Relaxed point defects in CuAlSTe (I212121)

Each is one defect in a periodic cell, named by the atoms that it adds and removes. Nearby atoms may have rearranged, and its site needn't be the most stable one. Unless it was free, the lattice is the bulk crystal's, which may come from another functional.

Te in place of one Cu atom (Al12Cu11S12Te13, charge +1), loosely relaxed in r2SCAN+rVV10:
48
Lattice="8.4929 2.8279 5.5804 8.4929 -2.8279 -5.5804 0 11.3117 0" pbc="T T T"
Cu 8.424 1.315 -3.85
Cu 8.51 6.882 -3.874
S 6.504 0.319 -2.989
S 10.218 8.085 -2.922
S 9.968 2.803 -2.817
S 6.938 5.623 -2.747
S 4.248 8.458 -2.749
Te 9.152 -0.793 -2.313
Al 11.342 1.352 -1.651
Cu 8.544 4.286 -1.724
Cu 2.768 4.428 -1.687
Cu 14.219 4.175 -1.624
Cu 2.816 9.95 -1.647
Cu 14.238 9.966 -1.589
Al 5.402 1.579 -1.518
Al 11.472 6.875 -1.479
Al 5.673 7.105 -1.508
Te 7.11 2.889 -0.082
Te 12.664 2.889 -0.063
Te 7.146 8.621 -0.063
Te 1.432 2.944 -0.034
Te 9.891 5.541 0.036
Te 4.283 5.563 0.018
Te 1.438 8.514 -0.019
Te 12.763 8.556 -0.018
Te 4.22 11.257 0.041
Te 15.543 5.583 0.063
Te 15.63 11.254 0.137
Te 10.062 11.227 0.202
Al 14.001 1.398 1.535
Al 8.421 7.064 1.521
Al 8.348 1.407 1.611
Al 2.88 1.461 1.647
Cu 5.778 4.223 1.633
Al 2.847 7.031 1.561
Al 14.087 7.063 1.61
Cu 5.665 9.82 1.638
Cu 11.267 4.159 1.681
Cu 11.394 9.677 1.845
S 4.32 2.85 2.785
S 9.757 2.774 2.804
S 7.163 5.633 2.803
S 12.594 5.76 2.78
S 4.266 8.356 2.788
S 9.703 8.493 2.809
S 7.057 11.293 2.817
Al 8.48 4.231 4.04
Al 8.409 9.914 4.058

Te in place of one Cu atom (Al12Cu11S12Te13, charge +2, atomic moments summing to 0.7 μB), loosely relaxed in r2SCAN+rVV10:
48
Lattice="8.4929 2.8279 5.5804 8.4929 -2.8279 -5.5804 0 11.3117 0" pbc="T T T"
Cu 8.453 1.343 -3.899
Cu 8.501 7.01 -3.945
S 6.532 0.31 -2.981
S 10.268 8.195 -2.879
S 9.938 2.797 -2.797
S 7.015 5.649 -2.776
S 4.274 8.462 -2.773
S 12.667 0.004 -2.743
Te 8.423 10.043 -2.426
Cu 14.206 4.179 -1.669
Cu 8.519 4.261 -1.684
Cu 2.819 9.903 -1.663
Al 11.26 1.388 -1.554
Cu 2.832 4.413 -1.623
Al 5.648 7.048 -1.6
Cu 14.178 9.925 -1.649
Al 11.528 6.927 -1.456
Al 5.474 1.626 -1.434
Te 12.648 2.925 -0.066
Te 7.09 8.59 -0.092
Te 7.122 2.935 0.021
Te 9.932 5.551 0.004
Te 15.549 5.55 0.022
Te 1.434 8.528 -0.008
Te 12.793 8.578 0.038
Te 4.272 11.2 -0.018
Te 15.585 11.259 0.013
Te 1.482 2.907 0.079
Te 4.317 5.582 0.076
Te 9.991 11.237 0.184
Al 13.972 1.381 1.461
Al 8.529 7.054 1.525
Al 2.962 1.355 1.589
Al 8.467 1.425 1.619
Al 2.819 7.049 1.586
Al 14.155 7.069 1.604
Cu 5.703 4.199 1.736
Cu 11.307 4.219 1.707
Cu 5.714 9.883 1.668
Cu 11.342 9.766 1.788
S 9.826 2.826 2.831
S 7.192 5.662 2.78
S 12.675 5.76 2.811
S 4.283 8.405 2.768
S 9.761 8.468 2.833
S 7.124 11.315 2.82
Al 8.517 4.266 4.029
Al 8.45 9.907 4.061

Te in place of one Al atom (Al11Cu12S12Te13, charge +1), relaxed in r2SCAN+rVV10:
48
Lattice="8.4929 2.8279 5.5804 8.4929 -2.8279 -5.5804 0 11.3117 0" pbc="T T T"
Cu 8.502 1.397 -3.904
Cu 8.527 7.08 -3.856
S 4.422 2.711 -2.872
S 7.053 -0.031 -2.766
S 12.535 0.109 -2.815
S 9.937 2.842 -2.788
S 6.968 5.706 -2.781
S 4.316 8.489 -2.772
S 10.006 8.466 -2.746
Cu 14.138 4.222 -1.686
Cu 8.46 4.29 -1.742
Cu 2.814 9.91 -1.669
Cu 3.065 3.986 -1.601
Cu 8.548 9.89 -1.632
Cu 13.984 10.212 -1.6
Al 5.716 1.374 -1.547
Al 11.229 1.437 -1.507
Al 11.364 7.043 -1.545
Al 5.657 7.113 -1.508
Te 7.038 2.988 -0.056
Te 9.951 5.489 -0.063
Te 1.434 2.883 0.014
Te 12.75 2.879 -0.001
Te 15.535 5.503 0.03
Te 4.248 5.586 0.009
Te 1.412 8.615 0.024
Te 12.771 8.577 -0.024
Te 4.236 11.225 -0.005
Te 7.136 8.559 0.064
Te 9.876 11.234 0.122
Te 15.595 11.257 0.051
Al 8.388 1.518 1.54
Al 8.589 6.965 1.519
Al 2.818 1.397 1.58
Al 14.166 1.414 1.59
Al 2.828 7.052 1.572
Al 14.157 7.111 1.577
Cu 11.317 4.174 1.673
Cu 5.665 4.263 1.704
Cu 11.333 9.815 1.703
Cu 5.726 9.969 1.673
S 10.197 8.081 2.721
S 6.798 11.713 2.737
S 9.799 2.831 2.797
S 7.176 5.657 2.79
S 4.194 8.486 2.753
Te 8.466 9.83 3.61
Al 8.49 4.249 4.036

Cu in place of one S atom (Al12Cu13S11Te12, charge -1), loosely relaxed in r2SCAN+rVV10:
48
Lattice="8.4929 2.8279 5.5804 8.4929 -2.8279 -5.5804 0 11.3117 0" pbc="T T T"
Cu 8.517 1.386 -3.907
Al 11.01 -1.185 -3.739
Cu 8.953 6.271 -3.351
S 6.846 0.116 -2.775
S 10.015 2.826 -2.797
S 6.842 5.535 -2.814
S 4.272 8.483 -2.796
Cu 9.533 8.48 -2.835
S 12.729 0.066 -2.724
Cu 8.961 -0.634 -2.244
Al 10.995 6.853 -1.859
Cu 2.857 4.418 -1.798
Cu 8.515 4.264 -1.685
Cu 14.183 4.253 -1.687
Al 5.669 7.101 -1.588
Cu 2.922 9.988 -1.612
Al 5.498 1.443 -1.467
Al 11.36 1.436 -1.535
Cu 14.265 9.944 -1.491
Te 7.293 8.615 -0.271
Te 12.594 8.45 -0.218
Te 1.469 3.065 -0.126
Te 1.445 8.491 -0.072
Te 7.076 2.899 -0.021
Te 12.801 2.892 0.019
Te 4.306 5.586 -0.025
Te 15.565 5.585 0.009
Te 9.955 5.424 0.111
Te 9.94 11.297 0.054
Te 4.102 11.346 0.204
Te 15.807 11.178 0.281
Al 2.866 7.046 1.525
Al 8.468 7.035 1.461
Al 13.988 7.041 1.453
Cu 5.763 9.849 1.492
Al 8.455 1.425 1.594
Al 14.166 1.38 1.581
Cu 11.419 9.806 1.598
Cu 5.696 4.233 1.676
Cu 11.345 4.069 1.781
S 4.227 8.42 2.718
S 9.763 8.516 2.678
S 7.149 5.654 2.788
S 12.721 5.654 2.782
S 7.104 11.312 2.786
S 9.76 2.795 2.886
Al 8.454 9.88 3.971
Al 8.472 4.275 4.111

Cu in place of one S atom (Al12Cu13S11Te12, charge -3), loosely relaxed in r2SCAN+rVV10:
48
Lattice="8.4929 2.8279 5.5804 8.4929 -2.8279 -5.5804 0 11.3117 0" pbc="T T T"
Cu 8.636 1.537 -3.908
Al 6.051 -1.723 -3.85
Cu 7.556 7.514 -3.753
Al 10.813 -1.384 -3.749
Cu 9.884 7.874 -3.087
S 12.522 0.035 -2.907
S 7.014 0.202 -2.826
S 6.958 5.478 -2.757
S 4.305 2.795 -2.75
S 10.115 2.886 -2.742
S 4.284 8.504 -2.744
Cu 8.299 9.563 -2.651
Cu 13.92 9.729 -1.956
Cu 2.914 4.364 -1.704
Al 11.42 6.874 -1.719
Al 5.879 7.226 -1.698
Cu 14.348 4.017 -1.558
Cu 8.591 4.238 -1.579
Al 5.622 1.386 -1.467
Al 11.434 1.448 -1.488
Cu 2.849 9.828 -1.479
Te 15.393 -0.106 -0.497
Te 1.439 2.996 -0.134
Te 4.324 5.743 -0.077
Te 9.893 11.213 -0.119
Te 7.103 2.902 0.045
Te 15.649 5.618 -0.011
Te 12.73 8.48 -0.031
Te 7.264 8.647 -0.05
Te 10.031 5.503 0.13
Te 12.938 2.753 0.154
Te 4.168 11.325 0.174
Te 1.314 8.757 0.339
Al 8.59 1.375 1.532
Al 8.586 7.131 1.548
Cu 5.597 4.287 1.602
Al 14.113 6.994 1.555
Al 2.946 7.156 1.598
Cu 5.707 9.843 1.618
Cu 11.362 9.979 1.601
Cu 11.44 4.096 1.703
S 7.259 5.635 2.681
S 7.234 11.276 2.744
S 9.927 2.724 2.818
S 9.878 8.597 2.8
S 4.47 8.277 2.871
Al 8.582 4.242 3.932
Al 8.591 10.042 4.111

Cu in place of one S atom (Al12Cu13S11Te12, charge -2, atomic moments summing to 0.5 μB), loosely relaxed in r2SCAN+rVV10:
48
Lattice="8.4929 2.8279 5.5804 8.4929 -2.8279 -5.5804 0 11.3117 0" pbc="T T T"
Cu 8.567 1.374 -3.95
Al 11.02 -1.175 -3.731
Cu 9.084 6.151 -3.295
S 6.87 0.087 -2.798
S 4.272 2.826 -2.799
S 9.981 2.827 -2.795
S 6.865 5.566 -2.792
S 4.288 8.482 -2.795
Cu 9.536 8.479 -2.834
S 12.791 0.017 -2.744
Cu 9.09 -0.512 -2.301
Al 11.007 6.843 -1.869
Cu 2.905 4.432 -1.788
Cu 2.937 10.018 -1.664
Al 11.22 1.25 -1.641
Cu 14.15 4.218 -1.634
Cu 8.564 4.277 -1.639
Al 5.648 7.086 -1.557
Al 5.537 1.421 -1.491
Cu 14.264 9.942 -1.481
Te 7.287 8.593 -0.26
Te 1.497 3.043 -0.176
Te 12.612 8.448 -0.181
Te 1.401 8.564 -0.168
Te 12.703 2.796 -0.052
Te 7.067 2.908 -0.028
Te 15.562 5.572 0.018
Te 4.206 5.681 0.047
Te 9.986 5.45 0.159
Te 9.891 11.225 0.151
Te 4.119 11.348 0.167
Te 15.794 11.203 0.269
Al 8.453 7.026 1.483
Al 14.029 7.061 1.476
Cu 5.76 9.849 1.478
Al 8.434 1.427 1.611
Al 14.143 1.395 1.553
Cu 5.661 4.267 1.628
Al 2.725 7.23 1.631
Cu 11.432 9.778 1.648
Cu 11.394 4.056 1.766
S 4.29 8.466 2.74
S 9.748 8.491 2.704
S 7.119 5.654 2.789
S 7.072 11.311 2.785
S 9.748 2.82 2.859
Al 8.432 9.879 3.955
Al 8.459 4.282 4.09

Cu in place of one S atom (Al12Cu13S11Te12, charge -4, atomic moments summing to 0.5 μB), loosely relaxed in r2SCAN+rVV10:
48
Lattice="8.4929 2.8279 5.5804 8.4929 -2.8279 -5.5804 0 11.3117 0" pbc="T T T"
Cu 8.608 1.507 -3.932
Al 5.951 -1.809 -3.769
Al 10.845 -1.435 -3.674
Cu 7.464 7.597 -3.617
Cu 9.842 7.842 -3.1
S 6.974 0.168 -2.852
S 4.324 2.792 -2.769
S 10.148 2.832 -2.775
S 6.99 5.44 -2.699
Cu 8.353 9.611 -2.559
Cu 13.987 9.76 -1.9
Al 11.504 6.986 -1.772
Al 5.818 7.331 -1.832
Cu 2.924 4.327 -1.687
Cu 14.365 4.021 -1.563
Cu 8.62 4.15 -1.619
Al 5.618 1.371 -1.482
Al 11.462 1.426 -1.5
Cu 2.665 9.855 -1.4
Te 15.473 -0.08 -0.457
Te 9.88 11.205 -0.152
Te 1.459 2.956 -0.107
Te 4.349 5.76 -0.114
Te 7.224 8.629 -0.055
Te 7.11 2.88 0.04
Te 10.054 5.528 0.022
Te 15.677 5.631 -0.045
Te 12.774 8.512 0.018
Te 12.957 2.727 0.139
Te 4.158 11.32 0.164
Te 1.255 8.777 0.473
Al 8.595 1.36 1.541
Al 8.591 7.106 1.483
Cu 11.449 4.135 1.629
Cu 5.615 4.3 1.578
Al 14.181 6.999 1.573
Al 2.958 7.141 1.575
Cu 5.702 9.856 1.617
Cu 11.298 9.965 1.602
S 4.083 2.851 2.678
S 7.273 5.642 2.657
S 9.929 2.771 2.771
S 9.879 8.525 2.773
S 7.252 11.264 2.758
S 4.473 8.276 2.863
S 12.542 11.405 2.9
Al 8.589 4.258 3.911
Al 8.7 10.063 4.095

Cu in place of one Te atom (Al12Cu13S12Te11, charge -1), loosely relaxed in r2SCAN+rVV10:
48
Lattice="8.4929 2.8279 5.5804 8.4929 -2.8279 -5.5804 0 11.3117 0" pbc="T T T"
Al 10.909 -0.983 -3.874
Cu 8.473 7.137 -3.944
Cu 9.073 0.732 -3.393
S 4.4 2.839 -2.817
S 12.69 5.624 -2.796
S 7.017 5.665 -2.81
S 4.314 8.471 -2.83
S 6.936 -0.008 -2.707
S 12.701 0.013 -2.69
S 10.01 2.854 -2.7
S 9.98 8.468 -2.735
Cu 8.492 4.277 -1.632
Cu 14.24 4.258 -1.632
Al 5.517 6.94 -1.58
Al 11.399 7.104 -1.584
Cu 2.904 9.924 -1.635
Cu 8.475 9.878 -1.633
Cu 14.352 10.045 -1.593
Al 5.596 1.408 -1.48
Al 11.381 1.44 -1.511
Te 15.828 0.214 -0.069
Te 3.95 5.366 -0.132
Te 6.863 8.574 -0.051
Te 7.08 2.908 0.027
Cu 1.357 3.188 0.003
Te 9.904 5.668 -0.002
Te 12.951 8.516 -0.035
Te 1.42 8.568 0.001
Te 9.914 11.22 0.006
Te 3.981 0.197 0.106
Te 12.743 2.964 0.06
Te 15.883 5.338 0.065
Al 14.198 1.406 1.542
Al 14.348 6.938 1.511
Al 2.835 7.025 1.547
Al 8.362 7.134 1.488
Al 8.488 1.399 1.591
Cu 5.527 4.267 1.6
Cu 11.421 9.839 1.566
Cu 5.497 10.031 1.603
Cu 11.243 4.326 1.717
S 9.797 8.507 2.645
S 7.085 5.663 2.665
S 9.846 2.783 2.784
S 7.145 11.274 2.796
Cu 10.694 6.378 3.405
Al 8.884 4.663 3.847
Al 8.522 9.853 4.014

Cu in place of one Te atom (Al12Cu13S12Te11, charge -3), loosely relaxed in r2SCAN+rVV10:
48
Lattice="8.4929 2.8279 5.5804 8.4929 -2.8279 -5.5804 0 11.3117 0" pbc="T T T"
Cu 8.483 7.14 -3.918
Al 10.918 -0.945 -3.802
Cu 9.212 0.646 -3.237
S 4.337 2.829 -2.848
S 9.985 2.945 -2.812
S 6.971 5.692 -2.841
S 6.938 0.008 -2.722
S 12.786 -0.036 -2.701
S 4.376 8.513 -2.749
S 9.995 8.471 -2.727
Al 11.181 1.261 -1.704
Cu 8.439 4.285 -1.733
Cu 14.135 4.237 -1.614
Al 11.392 7.084 -1.627
Cu 2.9 9.961 -1.618
Cu 8.552 9.969 -1.597
Al 5.57 1.399 -1.524
Al 5.597 6.997 -1.498
Cu 14.365 10.041 -1.538
Te 3.986 5.411 -0.143
Te 9.918 5.613 -0.122
Te 15.823 0.215 -0.028
Te 12.648 2.832 -0.036
Te 7.084 2.902 -0.025
Cu 1.393 3.145 0.024
Te 15.785 5.397 0.023
Te 7.073 8.479 0.035
Te 12.871 8.533 -0.025
Te 1.412 8.603 -0.01
Te 4.027 0.177 0.115
Te 9.921 11.229 0.157
Al 14.179 1.435 1.527
Al 14.273 6.96 1.504
Al 2.864 7.073 1.511
Cu 5.598 9.988 1.514
Al 8.457 1.43 1.634
Cu 5.534 4.25 1.57
Cu 11.227 4.269 1.634
Al 8.589 6.927 1.708
Cu 11.477 9.92 1.68
S 6.973 5.634 2.696
S 4.234 8.483 2.734
S 9.844 8.614 2.693
S 9.81 2.808 2.815
S 7.102 11.308 2.816
Cu 10.542 6.353 3.295
Al 8.853 4.738 3.813
Al 8.501 9.9 4.003

Cu in place of one Te atom (Al12Cu13S12Te11, charge -2, atomic moments summing to 0.4 μB), relaxed in r2SCAN+rVV10:
48
Lattice="8.4929 2.8279 5.5804 8.4929 -2.8279 -5.5804 0 11.3117 0" pbc="T T T"
Cu 8.478 7.141 -3.934
Al 10.909 -0.961 -3.84
Cu 9.16 0.669 -3.288
S 4.373 2.848 -2.83
S 6.998 5.68 -2.825
S 4.343 8.484 -2.797
S 6.93 0.005 -2.716
S 12.744 -0.007 -2.692
S 10.001 2.887 -2.741
S 9.99 8.465 -2.735
Cu 8.459 4.272 -1.671
Al 11.315 1.378 -1.586
Cu 14.183 4.25 -1.62
Al 11.397 7.087 -1.614
Cu 2.905 9.931 -1.627
Cu 8.509 9.922 -1.631
Cu 14.366 10.041 -1.563
Al 5.575 1.407 -1.504
Al 5.554 6.965 -1.541
Te 15.831 0.218 -0.053
Te 3.968 5.383 -0.141
Te 9.915 5.642 -0.065
Te 7.07 2.902 0.009
Te 12.695 2.917 0.037
Cu 1.366 3.193 0.02
Te 15.842 5.362 0.042
Te 6.97 8.528 -0.013
Te 12.91 8.515 -0.036
Te 1.415 8.582 -0.002
Te 3.992 0.189 0.112
Te 9.919 11.223 0.057
Al 14.194 1.416 1.538
Al 14.319 6.949 1.504
Al 2.85 7.039 1.529
Al 8.473 1.407 1.607
Cu 5.531 4.276 1.594
Al 8.467 7.043 1.577
Cu 11.442 9.87 1.608
Cu 5.542 10.013 1.555
Cu 11.207 4.319 1.702
S 7.033 5.657 2.685
S 9.819 8.554 2.663
S 9.827 2.777 2.806
S 4.218 8.459 2.754
S 7.124 11.285 2.799
Cu 10.608 6.36 3.338
Al 8.885 4.705 3.823
Al 8.509 9.873 4.008

Cu in place of one Al atom (Al11Cu13S12Te12, charge -2), loosely relaxed in r2SCAN+rVV10:
48
Lattice="8.4929 2.8279 5.5804 8.4929 -2.8279 -5.5804 0 11.3117 0" pbc="T T T"
Cu 8.448 1.43 -3.903
Cu 8.556 7.021 -3.903
S 6.985 -0.026 -2.762
S 12.636 0.032 -2.795
S 4.312 2.804 -2.794
S 9.999 2.834 -2.797
S 12.689 5.645 -2.776
S 6.96 5.657 -2.808
S 4.314 8.475 -2.776
S 10.005 8.493 -2.771
Cu 2.831 4.231 -1.707
Cu 8.502 4.279 -1.717
Cu 14.172 9.95 -1.732
Al 5.655 1.417 -1.557
Cu 14.212 4.285 -1.603
Al 11.361 7.07 -1.561
Cu 2.799 9.884 -1.622
Cu 8.502 9.893 -1.634
Al 11.293 1.425 -1.543
Al 5.652 7.053 -1.543
Te 1.406 2.915 0.015
Te 7.098 2.924 -0.037
Te 12.751 2.898 0.002
Te 4.233 5.568 0.019
Te 9.915 5.576 -0.024
Te 15.648 5.632 -0.009
Te 1.372 8.512 -0.023
Te 7.083 8.533 0.02
Te 12.779 8.571 -0.025
Te 4.241 11.232 -0.003
Te 9.913 11.233 0.036
Te 15.583 11.219 0.026
Al 14.177 7.004 1.508
Al 2.806 7.136 1.527
Al 2.829 1.418 1.557
Al 8.414 1.38 1.586
Al 14.151 1.394 1.575
Al 8.573 7.098 1.598
Cu 5.696 4.245 1.667
Cu 11.306 4.213 1.67
Cu 11.35 9.835 1.681
Cu 5.681 9.914 1.687
S 9.791 2.816 2.79
S 7.18 5.666 2.797
S 9.876 8.453 2.786
S 7.104 11.349 2.775
Cu 8.503 9.911 3.894
Al 8.487 4.24 4.037

Cu in place of one Al atom (Al11Cu13S12Te12, charge -1, atomic moments summing to 0.8 μB), loosely relaxed in r2SCAN+rVV10:
48
Lattice="8.4929 2.8279 5.5804 8.4929 -2.8279 -5.5804 0 11.3117 0" pbc="T T T"
Cu 8.462 1.415 -3.907
Cu 8.539 7.038 -3.903
S 7.002 -0.019 -2.765
S 12.647 0.028 -2.8
S 4.328 2.802 -2.809
S 9.992 2.829 -2.786
S 6.975 5.674 -2.791
S 12.688 5.656 -2.788
S 4.302 8.488 -2.776
S 9.997 8.483 -2.767
Cu 2.843 4.217 -1.712
Cu 8.487 4.264 -1.702
Cu 14.166 9.942 -1.722
Al 5.643 1.395 -1.561
Cu 14.234 4.312 -1.607
Al 11.349 7.062 -1.551
Cu 2.741 9.854 -1.624
Cu 8.523 9.913 -1.626
Al 11.327 1.438 -1.55
Al 5.652 7.076 -1.541
Te 1.427 2.905 0.012
Te 7.069 2.906 -0.037
Te 12.782 2.933 0.008
Te 4.239 5.573 0.005
Te 9.91 5.56 -0.017
Te 15.689 5.655 0.002
Te 1.319 8.476 -0.001
Te 7.091 8.552 0.013
Te 12.774 8.562 -0.022
Te 4.201 11.2 -0.009
Te 15.572 11.224 0.019
Te 9.944 11.254 0.037
Al 14.178 7.047 1.533
Al 2.821 7.099 1.544
Al 2.825 1.411 1.571
Al 8.416 1.383 1.567
Al 14.163 1.4 1.574
Al 8.565 7.092 1.579
Cu 11.304 4.21 1.681
Cu 5.692 4.254 1.665
Cu 11.342 9.832 1.683
Cu 5.678 9.923 1.67
S 9.788 2.812 2.786
S 7.177 5.673 2.795
S 9.879 8.435 2.782
S 7.101 11.352 2.769
Cu 8.503 9.903 3.873
Al 8.486 4.245 4.037

Al in place of one S atom (Al13Cu12S11Te12, charge +1), relaxed in r2SCAN+rVV10:
48
Lattice="8.4929 2.8279 5.5804 8.4929 -2.8279 -5.5804 0 11.3117 0" pbc="T T T"
Cu 8.265 6.623 -4.083
Cu 8.536 1.367 -3.912
Al 11.086 -1.139 -3.836
S 6.877 0.088 -2.764
S 4.246 2.784 -2.773
S 10.022 2.808 -2.79
S 6.887 5.483 -2.754
S 4.282 8.471 -2.791
S 12.744 0.054 -2.741
Al 9.388 8.292 -2.636
Cu 9.038 -0.686 -2.382
Cu 2.899 4.414 -1.811
Cu 8.524 4.205 -1.656
Cu 14.254 4.214 -1.693
Al 11.321 6.806 -1.62
Al 5.661 7.072 -1.595
Cu 14.254 9.912 -1.629
Cu 2.942 9.974 -1.608
Al 11.384 1.437 -1.53
Al 5.53 1.423 -1.437
Te 7.34 8.599 -0.325
Te 1.479 3.059 -0.143
Te 1.493 8.488 -0.05
Te 12.724 8.487 -0.128
Te 7.098 2.864 0.005
Te 12.814 2.921 0.001
Te 4.333 5.557 -0.015
Te 15.593 5.551 0.015
Te 9.964 11.224 -0.01
Te 9.973 5.395 0.084
Te 15.67 11.265 0.125
Te 4.116 11.301 0.233
Al 2.89 6.994 1.541
Al 8.521 7.032 1.458
Al 14.051 6.965 1.513
Al 8.503 1.371 1.554
Al 14.117 1.423 1.611
Cu 11.425 9.81 1.625
Cu 5.776 9.866 1.558
Cu 5.726 4.208 1.676
Cu 11.358 4.058 1.774
S 7.192 5.643 2.747
S 4.298 8.378 2.707
S 9.805 8.502 2.684
S 7.168 11.272 2.782
S 9.812 2.742 2.86
Al 8.559 4.277 4.013
Al 8.499 9.85 3.997

Al in place of one S atom (Al13Cu12S11Te12, charge -1), relaxed in r2SCAN+rVV10:
48
Lattice="8.4929 2.8279 5.5804 8.4929 -2.8279 -5.5804 0 11.3117 0" pbc="T T T"
Cu 8.605 1.398 -3.996
Cu 8.019 7.409 -3.592
S 6.966 0.064 -2.923
S 4.316 2.813 -2.805
S 10.034 2.81 -2.813
S 4.314 8.467 -2.811
Al 9.993 8.475 -2.804
S 12.834 5.475 -2.718
S 6.97 5.563 -2.699
Cu 7.98 9.503 -2.067
Cu 2.846 4.342 -1.795
Cu 14.116 9.852 -1.804
Al 5.668 1.404 -1.601
Al 11.37 1.358 -1.621
Cu 14.291 4.066 -1.601
Cu 8.603 4.223 -1.629
Al 11.441 6.869 -1.553
Al 5.693 7.092 -1.57
Cu 2.843 9.793 -1.569
Te 9.825 11.047 -0.295
Te 15.5 -0.082 -0.16
Te 1.482 2.951 -0.168
Te 12.718 2.843 0.01
Te 7.125 2.869 -0.034
Te 4.22 5.613 -0.048
Te 15.616 5.583 0
Te 12.808 8.517 -0.021
Te 4.302 11.247 -0.014
Te 9.973 5.5 0.124
Te 7.012 8.537 0.113
Te 1.331 8.706 0.255
Al 8.554 1.283 1.431
Al 14.186 1.359 1.528
Al 2.945 1.591 1.519
Cu 11.341 9.965 1.526
Cu 5.794 4.389 1.56
Al 14.165 7.044 1.571
Al 2.876 7.095 1.585
Al 8.592 7.113 1.574
Cu 11.342 4.117 1.758
Cu 5.619 9.911 1.755
S 4.343 2.982 2.681
S 9.865 2.642 2.777
S 7.289 5.641 2.767
S 9.864 8.639 2.762
S 7.212 11.292 2.768
Al 8.589 4.169 3.961
Al 8.551 9.992 4.111

Al in place of one S atom (Al13Cu12S11Te12, charge -3), loosely relaxed in r2SCAN+rVV10:
48
Lattice="8.4929 2.8279 5.5804 8.4929 -2.8279 -5.5804 0 11.3117 0" pbc="T T T"
Cu 8.597 1.47 -4.011
Cu 8.2 6.95 -3.913
S 6.987 0.156 -2.905
S 4.319 2.827 -2.799
S 10.033 2.828 -2.795
S 4.368 8.484 -2.793
Al 9.603 8.482 -2.798
S 6.988 5.496 -2.689
S 12.716 5.553 -2.697
Cu 2.863 4.303 -1.762
Al 11.281 7.094 -1.652
Cu 14.042 9.905 -1.723
Cu 8.203 10.018 -1.685
Al 5.669 1.441 -1.569
Al 11.34 1.354 -1.594
Cu 8.598 4.186 -1.575
Cu 14.225 4.166 -1.604
Al 5.733 7.072 -1.584
Cu 2.846 9.872 -1.642
Te 1.495 2.973 -0.1
Te 15.647 5.644 -0.061
Te 9.866 11.126 -0.093
Te 15.513 11.237 -0.104
Te 7.152 2.837 0.046
Te 12.731 2.852 0.022
Te 4.233 5.628 -0.033
Te 12.769 8.521 0.032
Te 4.282 11.266 -0.044
Te 9.989 5.514 0.093
Te 7.016 8.564 0.089
Te 1.372 8.664 0.081
Al 8.535 7.036 1.526
Al 8.598 1.293 1.637
Al 2.789 1.386 1.638
Al 14.227 1.406 1.572
Cu 5.731 4.315 1.592
Al 14.165 7.039 1.553
Al 2.847 7.127 1.583
Cu 11.342 9.923 1.634
Cu 11.356 4.177 1.748
Cu 5.552 9.89 1.718
S 4.222 2.927 2.685
S 9.839 8.492 2.72
S 9.837 2.815 2.844
S 7.193 5.655 2.783
S 7.077 11.314 2.786
Al 8.6 10.016 3.927
Al 8.538 4.275 4.04

Al in place of one S atom (Al13Cu12S11Te12, charge -2, atomic moments summing to 0.4 μB), relaxed in r2SCAN+rVV10:
48
Lattice="8.4929 2.8279 5.5804 8.4929 -2.8279 -5.5804 0 11.3117 0" pbc="T T T"
Cu 8.59 1.433 -3.99
Cu 8.209 6.933 -3.903
S 6.944 0.147 -2.885
S 4.276 2.826 -2.797
S 10.021 2.827 -2.797
S 4.359 8.483 -2.795
Al 9.618 8.483 -2.796
S 6.944 5.507 -2.708
S 12.746 5.534 -2.728
Cu 2.83 4.326 -1.766
Al 11.302 7.039 -1.687
Cu 14.099 9.905 -1.741
Cu 8.209 10.035 -1.69
Al 5.624 1.445 -1.558
Al 11.352 1.386 -1.586
Cu 14.236 4.144 -1.628
Cu 8.588 4.22 -1.605
Al 5.714 7.076 -1.57
Cu 2.885 9.875 -1.608
Te 1.497 2.959 -0.098
Te 9.875 11.181 -0.082
Te 15.522 11.228 -0.082
Te 7.112 2.888 0.006
Te 12.734 2.87 0.023
Te 4.237 5.608 -0.036
Te 15.604 5.594 -0.016
Te 12.769 8.513 -0.029
Te 4.275 11.28 0.021
Te 9.988 5.523 0.084
Te 1.383 8.615 0.069
Te 7.029 8.568 0.07
Al 14.118 7.035 1.548
Al 8.549 7.067 1.523
Al 8.541 1.369 1.553
Al 14.207 1.405 1.56
Cu 5.74 4.337 1.614
Al 2.86 7.096 1.573
Cu 11.379 9.92 1.598
Al 2.808 1.443 1.675
Cu 11.325 4.154 1.747
Cu 5.609 9.89 1.73
S 4.252 2.948 2.716
S 9.838 8.555 2.718
S 9.84 2.756 2.848
S 7.236 5.654 2.782
S 7.164 11.311 2.785
Al 8.549 4.243 4.043
Al 8.54 9.94 4.017

Al in place of one Te atom (Al13Cu12S12Te11, charge +1), relaxed in r2SCAN+rVV10:
48
Lattice="8.4929 2.8279 5.5804 8.4929 -2.8279 -5.5804 0 11.3117 0" pbc="T T T"
Cu 8.452 7.106 -3.904
Al 11.125 -1.172 -3.815
Cu 8.679 1.248 -3.761
S 4.383 2.791 -2.774
S 7.012 5.632 -2.772
S 4.307 8.457 -2.831
S 7.016 -0.029 -2.7
S 9.99 2.816 -2.651
S 12.661 5.625 -2.746
S 9.946 8.482 -2.702
S 12.699 -0.019 -2.592
Cu 8.47 4.226 -1.582
Cu 14.147 4.194 -1.64
Al 5.476 6.903 -1.61
Cu 8.381 9.761 -1.555
Cu 2.873 9.854 -1.632
Al 5.645 1.377 -1.468
Al 11.382 7.113 -1.528
Cu 14.4 10.014 -1.537
Al 11.331 1.387 -1.413
Te 15.867 0.22 -0.032
Al 1.658 3.39 0.004
Te 3.917 5.318 -0.03
Te 15.771 5.35 0.023
Te 9.887 5.648 0.035
Te 1.405 8.54 0.045
Te 6.766 8.507 -0.017
Te 12.947 8.523 0.002
Te 9.852 11.141 0.032
Te 4.016 0.102 0.085
Te 7.05 2.89 0.077
Te 12.723 2.926 0.094
Al 8.316 7.113 1.489
Al 8.466 1.349 1.601
Al 14.214 1.4 1.567
Al 14.291 6.944 1.572
Al 2.802 7.032 1.623
Cu 11.391 9.819 1.592
Cu 5.511 4.208 1.671
Cu 11.23 4.268 1.715
Cu 5.5 9.996 1.673
S 7.049 5.641 2.692
S 9.786 8.454 2.663
S 9.848 2.725 2.79
S 7.128 11.24 2.832
Cu 10.586 6.252 3.243
Al 8.804 4.554 3.771
Al 8.543 9.846 4.019
